Relaxed structures from a DFT study of a vacancy of O next to interstitial H in GeO2 (P3121)

They can include metastable forms and reference structures, such as a clean host or a free molecule. Learned potentials proposed many of the starting structures, and made any amorphous part.

A periodic cell (Ge42HO83, charge +1), relaxed in HSE06:
126
Lattice="-2.533 4.3873 -11.3955 12.6649 -4.3873 0 -10.1319 -8.7745 0" pbc="T T T"
Ge 1.399 2.365 -11.365
Ge 3.909 -2.143 -11.321
O 0.792 -4.835 -10.85
O -1.766 -0.455 -10.863
O 8.339 -0.474 -10.878
O -9.318 -4.868 -10.809
O -4.295 -4.833 -10.844
O -6.889 -0.556 -10.826
O 3.336 -0.591 -10.794
O 1.179 -7.515 -10.187
O -3.758 -7.452 -10.051
O 3.767 -3.265 -9.966
O -6.339 -3.114 -10.022
O -1.241 -3.07 -10.036
O 1.321 1.236 -10.039
O -3.79 1.298 -10.038
Ge -10.376 -4.301 -9.553
Ge -5.296 -4.409 -9.485
Ge -0.242 -4.388 -9.519
Ge -2.746 0.017 -9.5
Ge 2.347 -0.045 -9.473
Ge 7.363 -0.003 -9.518
Ge 4.851 -4.517 -9.417
O -1.278 -5.68 -8.993
O -3.761 -1.283 -8.95
O 6.324 -1.281 -8.957
O -6.312 -5.708 -8.941
O -11.343 -5.561 -8.873
O 1.342 -1.343 -8.893
O -9.412 -3.514 -8.316
O -1.766 -8.319 -8.163
O -1.734 0.516 -8.173
O 0.749 -3.962 -8.138
O -4.328 -3.911 -8.127
O 5.862 -3.929 -8.118
O 3.342 0.427 -8.126
Ge 4.087 -6.43 -7.963
Ge -6.186 -6.808 -7.594
Ge -1.194 -6.771 -7.64
Ge -3.698 -2.38 -7.601
Ge 6.442 -2.368 -7.604
Ge -1.136 2.038 -7.59
Ge 1.334 -2.431 -7.548
O -4.545 -7.026 -7.07
O 0.467 -6.987 -7.114
O 8.073 -2.585 -7.061
O 0.509 1.796 -7.086
O -7.247 -2.578 -6.987
O -2.076 -2.643 -7.037
O 2.912 -2.883 -6.884
O 2.884 -5.689 -6.622
H 2.878 -4.698 -6.641
O 5.481 -1.772 -6.276
O -4.617 -1.744 -6.263
O -7.073 -6.201 -6.223
O -2.038 -6.152 -6.25
O 0.436 -1.767 -6.22
O 10.62 -1.772 -6.221
Ge 1.317 -6.284 -5.794
Ge -8.718 -6.41 -5.711
Ge -3.675 -6.392 -5.699
Ge 6.43 -6.371 -5.69
Ge 3.892 -2.057 -5.651
Ge -1.201 -2.004 -5.673
Ge 8.978 -1.991 -5.695
O -1.757 -9.228 -5.15
O 3.361 -9.246 -5.189
O -4.301 -4.862 -5.168
O 0.749 -4.775 -5.183
O 3.231 -0.528 -5.184
O 5.829 -4.835 -5.14
O -1.83 -0.479 -5.144
O 1.521 -7.346 -4.466
O -8.868 -7.504 -4.367
O -6.31 -3.096 -4.354
O 8.838 -3.091 -4.352
O -3.773 -7.476 -4.339
O -1.28 -3.089 -4.311
O 3.85 -3.111 -4.27
Ge 2.373 -8.745 -3.856
Ge -2.754 -8.774 -3.794
Ge -5.286 -4.393 -3.809
Ge -0.232 -4.361 -3.777
Ge 9.862 -4.374 -3.782
Ge 2.283 -0.019 -3.805
Ge 4.902 -4.389 -3.732
O 1.234 -9.949 -3.325
O -1.206 -5.708 -3.278
O -6.324 -5.67 -3.243
O 3.892 -5.711 -3.237
O 8.84 -5.643 -3.177
O 1.271 -1.307 -3.233
O 6.349 -1.293 -3.247
O -6.84 -8.311 -2.47
O 3.301 -8.312 -2.452
O -4.277 -3.936 -2.465
O 10.888 -3.842 -2.481
O -1.763 -8.31 -2.437
O 0.787 -3.924 -2.438
O 5.888 -3.925 -2.387
Ge 1.342 -11.063 -1.98
Ge -6.227 -6.785 -1.909
Ge -1.15 -6.777 -1.899
Ge 3.931 -6.798 -1.875
Ge -3.696 -2.409 -1.874
Ge 1.387 -2.389 -1.872
Ge 6.469 -2.366 -1.878
O 3.001 -11.277 -1.498
O -4.596 -7.055 -1.367
O 0.484 -7.01 -1.36
O -2.045 -2.629 -1.372
O 8.111 -2.588 -1.363
O 5.542 -7.109 -1.3
O 3.02 -2.622 -1.329
O 0.495 -10.47 -0.574
O -2.068 -6.153 -0.552
O -4.568 -10.542 -0.515
O 8.08 -6.298 -0.458
O -7.119 -6.199 -0.518
O 3.019 -6.15 -0.54
O 0.483 -1.771 -0.517
Ge 3.862 -10.751 -0.09
Ge -1.127 -10.742 -0.005
Ge -3.691 -6.444 -0.015
Ge 1.38 -6.375 -0.007
Ge -1.163 -2.006 -0.004

A periodic cell (Ge42HO83, charge -1), relaxed in HSE06:
126
Lattice="-2.533 4.3873 -11.3955 12.6649 -4.3873 0 -10.1319 -8.7745 0" pbc="T T T"
Ge -3.657 -6.394 -11.383
Ge -1.131 -2.092 -11.385
Ge -6.223 -2.013 -11.382
Ge -3.684 2.42 -11.353
Ge 1.327 2.431 -11.371
Ge 1.525 -6.728 -11.24
O -9.458 -4.816 -10.929
O 3.269 -0.467 -10.872
O -4.27 -4.857 -10.842
O -1.721 -0.563 -10.811
O -6.845 -0.484 -10.837
O 0.852 -5.178 -10.704
O 8.483 -0.446 -10.661
O -1.181 -3.253 -10.092
O 3.815 -3.078 -10.062
O -3.764 1.24 -10.074
O -3.747 -7.478 -10.023
O -6.315 -3.111 -10.033
O 1.286 1.311 -10.028
Ge -10.562 -4.19 -9.62
Ge -0.165 -4.526 -9.469
Ge -5.284 -4.405 -9.498
Ge 4.814 -4.384 -9.498
Ge -2.738 -0.039 -9.502
Ge 2.303 0.013 -9.501
Ge 7.4 0.049 -9.368
O -1.145 2.981 -9.165
O -6.296 -5.708 -8.965
O -3.78 -1.317 -8.953
O 3.757 -5.636 -8.941
O 1.287 -1.287 -8.945
O 6.36 -1.283 -8.938
O -1.208 -5.707 -8.759
H 0.064 -8.711 -8.52
O 0.544 -7.877 -8.545
O -9.372 -3.906 -8.343
O 3.317 0.459 -8.153
O -4.323 -3.928 -8.125
O 0.825 -3.943 -8.148
O 5.814 -3.91 -8.148
O -1.769 0.462 -8.145
O -1.88 -8.288 -7.917
Ge -1.118 2.022 -7.717
Ge -6.211 -6.781 -7.594
Ge 3.767 -6.794 -7.626
Ge -3.722 -2.392 -7.584
Ge 1.39 -2.401 -7.608
Ge 6.433 -2.385 -7.592
Ge -0.876 -6.856 -7.457
O 3.026 -2.622 -7.06
O 0.464 1.731 -7.059
O -4.586 -7.015 -7.044
O -7.287 -2.616 -6.997
O -2.093 -2.604 -7.025
O 8.062 -2.648 -7.046
O 0.454 -10.428 -6.423
O 2.679 -6.268 -6.388
O -7.138 -6.144 -6.262
O -4.68 -1.751 -6.282
O -1.981 -6.201 -6.169
O 0.478 -1.802 -6.248
O 5.547 -1.761 -6.228
Ge 1.012 -6.475 -5.835
Ge -8.77 -6.389 -5.717
Ge -3.626 -6.407 -5.714
Ge 6.364 -6.391 -5.704
Ge -1.152 -2.01 -5.686
Ge 3.907 -1.986 -5.7
Ge 9.013 -1.983 -5.744
O 3.264 -9.243 -5.205
O -4.256 -4.865 -5.171
O 3.275 -0.452 -5.192
O -1.727 -9.25 -5.136
O 0.781 -4.895 -5.064
O 5.793 -4.848 -5.143
O -1.705 -0.457 -5.133
O 1.111 -7.603 -4.455
O -3.785 -7.51 -4.359
O -6.308 -3.107 -4.357
O 8.985 -3.059 -4.377
O -8.838 -7.464 -4.344
O -1.264 -3.088 -4.324
O 3.82 -3.047 -4.321
Ge 2.244 -8.773 -3.865
Ge -2.744 -8.78 -3.8
Ge -5.251 -4.387 -3.827
Ge -0.242 -4.388 -3.77
Ge 4.83 -4.351 -3.778
Ge 9.964 -4.363 -3.786
Ge 2.321 0.014 -3.808
O -6.261 -5.686 -3.279
O 3.799 -5.642 -3.25
O 8.898 -5.641 -3.275
O 1.304 -1.282 -3.256
O 1.368 -10.144 -3.236
O -1.291 -5.651 -3.192
O 6.377 -1.307 -3.244
O -6.77 -8.311 -2.491
O 3.245 -8.267 -2.527
O -4.275 -3.882 -2.469
O -1.767 -8.307 -2.434
O 0.715 -3.888 -2.4
O 5.841 -3.906 -2.432
O 10.905 -3.928 -2.391
Ge -6.191 -6.773 -1.916
Ge -1.162 -6.778 -1.875
Ge 3.899 -6.778 -1.937
Ge 1.37 -2.365 -1.888
Ge 6.433 -2.37 -1.864
Ge -3.699 -2.34 -1.914
Ge 1.466 -11.194 -1.843
O -4.549 -7.009 -1.373
O 0.478 -7.035 -1.359
O 5.535 -7.016 -1.394
O 2.989 -2.653 -1.331
O 8.067 -2.626 -1.319
O -2.082 -2.535 -1.315
O 3.049 -11.557 -1.249
O -7.116 -6.14 -0.604
O 8.043 -6.115 -0.572
O 0.456 -1.707 -0.557
O 0.508 -10.539 -0.532
O -2.042 -6.172 -0.496
O 3.028 -6.215 -0.538
O 5.509 -1.746 -0.532
Ge 6.415 -6.382 -0.028

A periodic cell (Ge42HO83, charge +1), relaxed in DD-r2SCAN (33.9% exact exchange):
126
Lattice="-2.4979 4.3265 -11.2657 12.4895 -4.3265 0 -9.9916 -8.653 0" pbc="T T T"
Ge 3.863 -2.108 -11.187
Ge 1.384 2.344 -11.235
O 8.209 -0.454 -10.763
O -9.208 -4.787 -10.696
O -4.249 -4.75 -10.726
O 0.762 -4.749 -10.738
O 3.28 -0.573 -10.676
O -6.8 -0.534 -10.704
O -1.758 -0.433 -10.747
O 1.144 -7.391 -10.061
O -3.721 -7.334 -9.929
O -6.268 -3.06 -9.898
O -1.235 -3.008 -9.91
O 1.292 1.234 -9.916
O -3.751 1.296 -9.913
O 3.706 -3.211 -9.841
Ge -5.244 -4.353 -9.374
Ge -0.257 -4.325 -9.408
Ge -10.258 -4.244 -9.444
Ge -2.73 0.014 -9.39
Ge 2.296 -0.048 -9.365
Ge 7.24 -0.005 -9.411
Ge 4.766 -4.466 -9.303
O -1.278 -5.612 -8.896
O -3.726 -1.283 -8.852
O 6.22 -1.279 -8.86
O -6.238 -5.651 -8.843
O -11.2 -5.508 -8.781
O 1.306 -1.341 -8.8
O -9.298 -3.479 -8.213
O -1.753 -8.221 -8.067
O -1.723 0.486 -8.07
O -4.281 -3.877 -8.026
O 0.733 -3.927 -8.038
O 5.774 -3.892 -8.016
O 3.285 0.397 -8.023
Ge 4.031 -6.355 -7.875
Ge -1.173 -6.692 -7.555
Ge -6.092 -6.735 -7.505
Ge -3.643 -2.365 -7.511
Ge 1.321 -2.411 -7.461
Ge 6.361 -2.349 -7.516
Ge -1.113 1.99 -7.502
O -4.462 -6.934 -6.996
O 0.476 -6.89 -7.049
O -2.031 -2.611 -6.964
O 7.981 -2.549 -6.988
O 0.522 1.77 -7.012
O -7.127 -2.541 -6.92
O 2.894 -2.833 -6.815
O 2.866 -5.614 -6.539
H 2.875 -4.63 -6.549
O -1.992 -6.067 -6.171
O -4.538 -1.728 -6.178
O 5.427 -1.749 -6.191
O -6.954 -6.124 -6.14
O 10.493 -1.751 -6.14
O 0.446 -1.746 -6.139
Ge 1.308 -6.191 -5.736
Ge -8.589 -6.312 -5.643
Ge -3.616 -6.292 -5.633
Ge 6.344 -6.276 -5.621
Ge -1.179 -1.968 -5.607
Ge 3.846 -2.012 -5.583
Ge 8.862 -1.953 -5.628
O -1.742 -9.086 -5.096
O 3.31 -9.106 -5.133
O -4.255 -4.783 -5.113
O 5.732 -4.757 -5.086
O 0.736 -4.699 -5.131
O -1.816 -0.462 -5.091
O 3.18 -0.502 -5.122
O 1.48 -7.242 -4.414
O -8.763 -7.391 -4.309
O -3.732 -7.359 -4.281
O -6.237 -3.043 -4.293
O -1.274 -3.041 -4.257
O 8.702 -3.037 -4.294
O 3.78 -3.057 -4.215
Ge 2.321 -8.627 -3.812
Ge -5.234 -4.339 -3.761
Ge 2.228 -0.022 -3.756
Ge -2.735 -8.657 -3.749
Ge -0.242 -4.31 -3.736
Ge 4.814 -4.33 -3.686
Ge 9.705 -4.32 -3.738
O 1.203 -9.831 -3.293
O -1.198 -5.652 -3.248
O 3.826 -5.65 -3.206
O -6.252 -5.614 -3.207
O 1.239 -1.314 -3.203
O 6.247 -1.294 -3.218
O 8.704 -5.591 -3.149
O -6.766 -8.216 -2.424
O -1.752 -8.217 -2.399
O 3.242 -8.215 -2.415
O -4.23 -3.907 -2.426
O 0.766 -3.894 -2.403
O 5.796 -3.889 -2.35
O 10.723 -3.81 -2.443
Ge 1.326 -10.928 -1.958
Ge -6.14 -6.709 -1.879
Ge -1.129 -6.703 -1.876
Ge 3.882 -6.721 -1.851
Ge -3.639 -2.397 -1.852
Ge 6.385 -2.348 -1.855
Ge 1.372 -2.377 -1.849
O 2.973 -11.129 -1.488
O -4.521 -6.964 -1.352
O -2 -2.599 -1.362
O 8.016 -2.553 -1.354
O 5.48 -7.018 -1.287
O 0.493 -6.919 -1.348
O 2.995 -2.593 -1.32
O 0.506 -10.326 -0.56
O -4.489 -10.395 -0.501
O -7.009 -6.114 -0.497
O -2.024 -6.071 -0.538
O 2.993 -6.063 -0.526
O 0.492 -1.75 -0.503
O 7.984 -6.214 -0.446
Ge 3.807 -10.587 -0.09
Ge -1.105 -10.579 -0.004
Ge -3.635 -6.344 -0.011
Ge 1.366 -6.273 -0.006
Ge -1.142 -1.967 -0.004

A periodic cell (Ge42HO83, charge -1), relaxed in DD-r2SCAN (33.9% exact exchange):
126
Lattice="-2.4979 4.3265 -11.2657 12.4895 -4.3265 0 -9.9916 -8.653 0" pbc="T T T"
Ge -3.591 -6.293 -11.255
Ge -1.101 -2.055 -11.253
Ge -6.125 -1.973 -11.253
Ge -3.62 2.405 -11.218
Ge 1.327 2.397 -11.241
Ge 1.518 -6.635 -11.109
O -9.31 -4.744 -10.807
O 3.219 -0.45 -10.752
O -4.219 -4.776 -10.727
O -6.756 -0.464 -10.719
O -1.7 -0.544 -10.693
O 0.834 -5.11 -10.584
O 8.367 -0.42 -10.53
O -1.169 -3.2 -9.969
O -3.716 1.237 -9.951
O -3.702 -7.357 -9.901
O -6.238 -3.056 -9.914
O 3.752 -3.026 -9.94
O 1.256 1.291 -9.909
Ge -10.427 -4.14 -9.523
Ge -0.181 -4.476 -9.358
Ge -5.23 -4.349 -9.393
Ge 4.732 -4.329 -9.388
Ge -2.712 -0.043 -9.392
Ge 2.255 -0.001 -9.39
Ge 7.284 0.054 -9.249
O -1.134 2.921 -9.082
O -6.221 -5.651 -8.874
O -3.734 -1.319 -8.857
O 3.695 -5.582 -8.848
O 1.26 -1.3 -8.85
O 6.264 -1.278 -8.842
O -1.204 -5.661 -8.669
H 0.052 -8.62 -8.414
O 0.524 -7.791 -8.443
O -9.26 -3.881 -8.239
O -4.277 -3.894 -8.026
O 0.8 -3.919 -8.04
O 5.725 -3.874 -8.048
O -1.75 0.44 -8.044
O 3.256 0.43 -8.049
O -1.869 -8.186 -7.802
Ge -1.088 1.982 -7.64
Ge -6.125 -6.705 -7.508
Ge 3.716 -6.724 -7.54
Ge -3.665 -2.379 -7.496
Ge 1.378 -2.393 -7.517
Ge 6.351 -2.366 -7.506
Ge -0.862 -6.775 -7.359
O -4.513 -6.925 -6.97
O 3.003 -2.595 -6.982
O 7.969 -2.611 -6.974
O 0.48 1.706 -6.987
O -7.174 -2.586 -6.921
O -2.048 -2.573 -6.947
O 0.468 -10.275 -6.358
O 2.646 -6.193 -6.311
O -7.023 -6.056 -6.184
O 0.49 -1.782 -6.168
O -4.601 -1.73 -6.203
O 5.487 -1.734 -6.152
O -1.953 -6.097 -6.096
Ge 0.992 -6.372 -5.769
Ge -8.643 -6.285 -5.652
Ge 8.9 -1.938 -5.683
Ge -3.581 -6.304 -5.649
Ge 6.278 -6.289 -5.639
Ge -1.128 -1.97 -5.617
Ge 3.86 -1.944 -5.635
O 3.206 -9.096 -5.156
O -1.705 -9.102 -5.082
O -4.22 -4.781 -5.12
O 5.694 -4.762 -5.098
O -1.686 -0.433 -5.079
O 3.219 -0.427 -5.143
O 0.755 -4.806 -5.017
O 1.083 -7.473 -4.389
O -3.743 -7.391 -4.302
O -8.726 -7.343 -4.286
O -6.234 -3.041 -4.293
O -1.257 -3.027 -4.261
O 3.76 -2.982 -4.259
O 8.859 -2.996 -4.322
Ge -2.719 -8.657 -3.756
Ge 2.198 -8.646 -3.821
Ge -5.198 -4.321 -3.779
Ge 2.274 0.016 -3.765
Ge -0.254 -4.325 -3.723
Ge 4.748 -4.288 -3.734
Ge 9.816 -4.297 -3.741
O 1.34 -10.013 -3.207
O -6.189 -5.617 -3.242
O -1.28 -5.591 -3.161
O 3.738 -5.577 -3.216
O 8.768 -5.571 -3.241
O 1.277 -1.279 -3.225
O 6.283 -1.305 -3.213
O -6.682 -8.212 -2.458
O 3.198 -8.17 -2.493
O -1.749 -8.209 -2.397
O 5.761 -3.873 -2.402
O 10.753 -3.885 -2.354
O -4.219 -3.841 -2.435
O 0.699 -3.85 -2.362
Ge -6.092 -6.694 -1.894
Ge -1.134 -6.699 -1.851
Ge 3.86 -6.699 -1.915
Ge -3.634 -2.318 -1.89
Ge 1.363 -2.344 -1.865
Ge 1.461 -11.046 -1.823
Ge 6.362 -2.356 -1.844
O -4.461 -6.911 -1.368
O 0.495 -6.941 -1.35
O 5.484 -6.922 -1.386
O 3.037 -11.394 -1.25
O 2.971 -2.619 -1.324
O 7.985 -2.592 -1.315
O -2.029 -2.494 -1.303
O -6.986 -6.065 -0.578
O 7.955 -6.031 -0.553
O 0.527 -10.39 -0.516
O -1.991 -6.086 -0.481
O 3.013 -6.136 -0.521
O 0.473 -1.678 -0.543
O 5.462 -1.736 -0.516
Ge 6.339 -6.285 -0.026

A periodic cell (Ge42HO83, charge +1), relaxed in r2SCAN:
126
Lattice="-2.4937 4.3191 -11.3492 12.4683 -4.3191 0 -9.9746 -8.6383 0" pbc="T T T"
Ge 3.864 -2.087 -11.273
Ge 1.381 2.345 -11.327
O -1.756 -0.391 -10.853
O 8.198 -0.406 -10.867
O -9.197 -4.738 -10.816
O -4.246 -4.704 -10.827
O 0.755 -4.693 -10.847
O -6.777 -0.484 -10.811
O 3.279 -0.522 -10.782
O 1.131 -7.333 -10.078
O -3.76 -7.307 -9.976
O -1.275 -2.983 -9.962
O -3.773 1.322 -9.963
O 1.242 1.252 -9.969
O 3.675 -3.176 -9.89
O -6.291 -3.031 -9.946
Ge -0.27 -4.316 -9.479
Ge -10.246 -4.247 -9.512
Ge -2.735 0.015 -9.46
Ge 7.215 -0.006 -9.481
Ge 4.753 -4.458 -9.379
Ge -5.247 -4.346 -9.441
Ge 2.278 -0.043 -9.438
O -1.309 -5.622 -8.982
O -6.271 -5.658 -8.93
O 1.266 -1.36 -8.904
O -3.763 -1.296 -8.944
O 6.175 -1.301 -8.95
O -1.254 3.109 -8.889
O -9.257 -3.558 -8.23
O -1.752 -8.249 -8.102
O 0.735 -3.958 -8.08
O -4.273 -3.909 -8.059
O -1.717 0.439 -8.102
O 3.269 0.359 -8.055
O 5.766 -3.926 -8.047
Ge 4.044 -6.386 -7.936
Ge -6.085 -6.728 -7.556
Ge -1.169 -6.692 -7.607
Ge -3.631 -2.366 -7.569
Ge 6.359 -2.354 -7.569
Ge -1.109 1.979 -7.563
Ge 1.326 -2.412 -7.524
O -4.427 -6.94 -7.068
O 0.504 -6.917 -7.113
O 8.007 -2.572 -7.062
O 0.557 1.767 -7.098
O -7.066 -2.595 -6.986
O -1.988 -2.62 -7.049
O 2.925 -2.844 -6.889
O 2.898 -5.624 -6.55
H 2.901 -4.627 -6.587
O 0.537 -10.359 -6.166
O -6.911 -6.083 -6.158
O -1.958 -6.035 -6.194
O -4.486 -1.699 -6.195
O 0.483 -1.711 -6.171
O 5.46 -1.716 -6.209
Ge 1.3 -6.186 -5.766
Ge -8.575 -6.277 -5.687
Ge -3.609 -6.273 -5.672
Ge 6.345 -6.26 -5.661
Ge -1.169 -1.95 -5.658
Ge 8.855 -1.941 -5.669
Ge 3.851 -1.993 -5.623
O -1.741 -9.031 -5.16
O 3.293 -9.035 -5.197
O -4.244 -4.732 -5.169
O 0.731 -4.655 -5.193
O 5.712 -4.714 -5.158
O 3.183 -0.453 -5.183
O -1.805 -0.413 -5.159
O 1.409 -7.216 -4.391
O -8.786 -7.349 -4.323
O -3.766 -7.329 -4.288
O -6.253 -3.011 -4.289
O -1.308 -3.012 -4.275
O 8.66 -3.009 -4.299
O 3.739 -3.029 -4.224
Ge -2.741 -8.643 -3.778
Ge 2.299 -8.615 -3.831
Ge -5.23 -4.33 -3.782
Ge -0.255 -4.299 -3.768
Ge 9.685 -4.314 -3.769
Ge 2.214 -0.012 -3.788
Ge 4.793 -4.325 -3.719
O 1.172 -9.849 -3.329
O -1.238 -5.656 -3.298
O 3.78 -5.662 -3.261
O -6.279 -5.619 -3.25
O 1.2 -1.325 -3.26
O 6.2 -1.313 -3.264
O 8.658 -5.606 -3.209
O -6.758 -8.238 -2.416
O -1.747 -8.242 -2.395
O 3.237 -8.243 -2.407
O -4.217 -3.944 -2.411
O 0.762 -3.922 -2.402
O 5.788 -3.929 -2.351
O 10.711 -3.858 -2.431
Ge 1.331 -10.933 -1.959
Ge -6.125 -6.703 -1.889
Ge -1.121 -6.698 -1.894
Ge 3.879 -6.716 -1.866
Ge -3.625 -2.398 -1.868
Ge 1.373 -2.374 -1.872
Ge 6.378 -2.358 -1.871
O 3.001 -11.154 -1.499
O -4.479 -6.974 -1.382
O 0.529 -6.927 -1.388
O -1.959 -2.609 -1.396
O 3.023 -2.612 -1.365
O 8.035 -2.575 -1.388
O 5.506 -7.022 -1.322
O -4.449 -10.367 -0.481
O 0.536 -10.298 -0.534
O -6.963 -6.08 -0.472
O -1.982 -6.039 -0.518
O 3.021 -6.026 -0.508
O 0.529 -1.714 -0.49
O 8.007 -6.167 -0.433
Ge 3.808 -10.558 -0.08
Ge -1.105 -10.557 -0.001
Ge -3.62 -6.322 -0.011
Ge 1.367 -6.253 -0.008
Ge -1.13 -1.948 -0.005

A periodic cell (Ge42HO83, charge -1), relaxed in r2SCAN:
126
Lattice="-2.4937 4.3191 -11.3492 12.4683 -4.3191 0 -9.9746 -8.6383 0" pbc="T T T"
Ge -3.588 -6.275 -11.346
Ge -6.105 -1.958 -11.343
Ge -1.094 -2.03 -11.34
Ge -3.615 2.406 -11.301
Ge 1.338 2.389 -11.325
Ge 1.523 -6.599 -11.19
O -9.271 -4.706 -10.904
O 3.223 -0.415 -10.852
O -4.219 -4.729 -10.834
O -1.692 -0.484 -10.805
O -6.735 -0.417 -10.828
O 0.831 -5.038 -10.697
O 8.345 -0.377 -10.638
O -3.757 -7.332 -9.964
O -1.215 -3.154 -10.012
O -6.262 -3.026 -9.968
O 3.709 -3.009 -9.985
O -3.751 1.256 -9.991
O 1.222 1.295 -9.959
Ge -10.398 -4.141 -9.586
Ge -5.235 -4.34 -9.464
Ge 4.719 -4.329 -9.461
Ge -2.715 -0.04 -9.463
Ge 2.247 -0.011 -9.457
Ge -0.203 -4.454 -9.432
Ge 7.244 0.054 -9.326
O -1.144 2.881 -9.167
O -6.257 -5.655 -8.962
O -3.755 -1.34 -8.952
O 3.662 -5.607 -8.947
O 1.224 -1.327 -8.939
O 6.211 -1.302 -8.935
O -1.256 -5.66 -8.769
H 0.026 -8.626 -8.495
O 0.508 -7.788 -8.506
O -9.233 -3.924 -8.262
O 0.785 -3.954 -8.066
O -4.272 -3.927 -8.063
O 5.718 -3.917 -8.083
O -1.745 0.396 -8.076
O 3.252 0.388 -8.081
O -1.9 -8.195 -7.843
Ge -1.077 1.964 -7.686
Ge -6.117 -6.697 -7.564
Ge 3.732 -6.727 -7.591
Ge -3.648 -2.384 -7.554
Ge 1.376 -2.401 -7.567
Ge 6.342 -2.376 -7.563
Ge -0.868 -6.76 -7.428
O 3.028 -2.617 -7.052
O 7.989 -2.631 -7.052
O 0.518 1.669 -7.05
O -4.477 -6.931 -7.05
O -7.102 -2.611 -7.011
O -2.002 -2.594 -7.028
O 0.502 -10.243 -6.371
O 2.702 -6.148 -6.319
O -6.978 -6.02 -6.202
O -4.545 -1.702 -6.22
O 0.522 -1.748 -6.186
O 5.51 -1.715 -6.173
O -1.925 -6.056 -6.122
Ge 1.01 -6.334 -5.815
Ge -8.623 -6.268 -5.684
Ge -3.577 -6.283 -5.693
Ge 6.283 -6.27 -5.684
Ge -1.124 -1.953 -5.659
Ge 3.857 -1.937 -5.673
Ge 8.886 -1.934 -5.721
O 3.2 -9.041 -5.215
O -4.217 -4.729 -5.184
O 5.674 -4.719 -5.172
O 3.215 -0.391 -5.198
O -1.698 -9.047 -5.143
O 0.779 -4.736 -5.072
O -1.694 -0.388 -5.143
O 1.062 -7.419 -4.387
O -3.774 -7.36 -4.315
O -8.743 -7.31 -4.283
O -6.257 -3.012 -4.297
O -1.293 -2.996 -4.267
O 3.715 -2.963 -4.264
O 8.788 -2.978 -4.325
Ge -2.724 -8.642 -3.786
Ge 2.186 -8.626 -3.844
Ge -5.202 -4.314 -3.807
Ge -0.261 -4.311 -3.754
Ge 4.726 -4.291 -3.766
Ge 9.783 -4.29 -3.764
Ge 2.262 0.013 -3.786
O 1.29 -10.01 -3.259
O -6.215 -5.632 -3.298
O 3.695 -5.6 -3.266
O 8.717 -5.585 -3.282
O 1.238 -1.298 -3.268
O 6.233 -1.321 -3.266
O -1.311 -5.6 -3.221
O 3.2 -8.212 -2.475
O -6.667 -8.241 -2.444
O -1.742 -8.234 -2.395
O -4.213 -3.883 -2.425
O 5.754 -3.915 -2.405
O 0.691 -3.883 -2.348
O 10.732 -3.912 -2.348
Ge -6.076 -6.688 -1.909
Ge -1.124 -6.692 -1.874
Ge 3.864 -6.707 -1.926
Ge 1.362 -2.35 -1.874
Ge 6.358 -2.366 -1.869
Ge -3.622 -2.331 -1.902
Ge 1.461 -11.026 -1.84
O -4.416 -6.917 -1.406
O 0.533 -6.941 -1.391
O 5.517 -6.935 -1.419
O 2.998 -2.641 -1.355
O 8.011 -2.609 -1.367
O 3.067 -11.377 -1.291
O -1.987 -2.525 -1.341
O -6.939 -6.011 -0.568
O -4.48 -10.363 -0.498
O 0.558 -10.349 -0.493
O -1.949 -6.05 -0.47
O 3.048 -6.113 -0.498
O 7.984 -6.009 -0.525
O 0.503 -1.652 -0.52
Ge 6.339 -6.274 -0.022
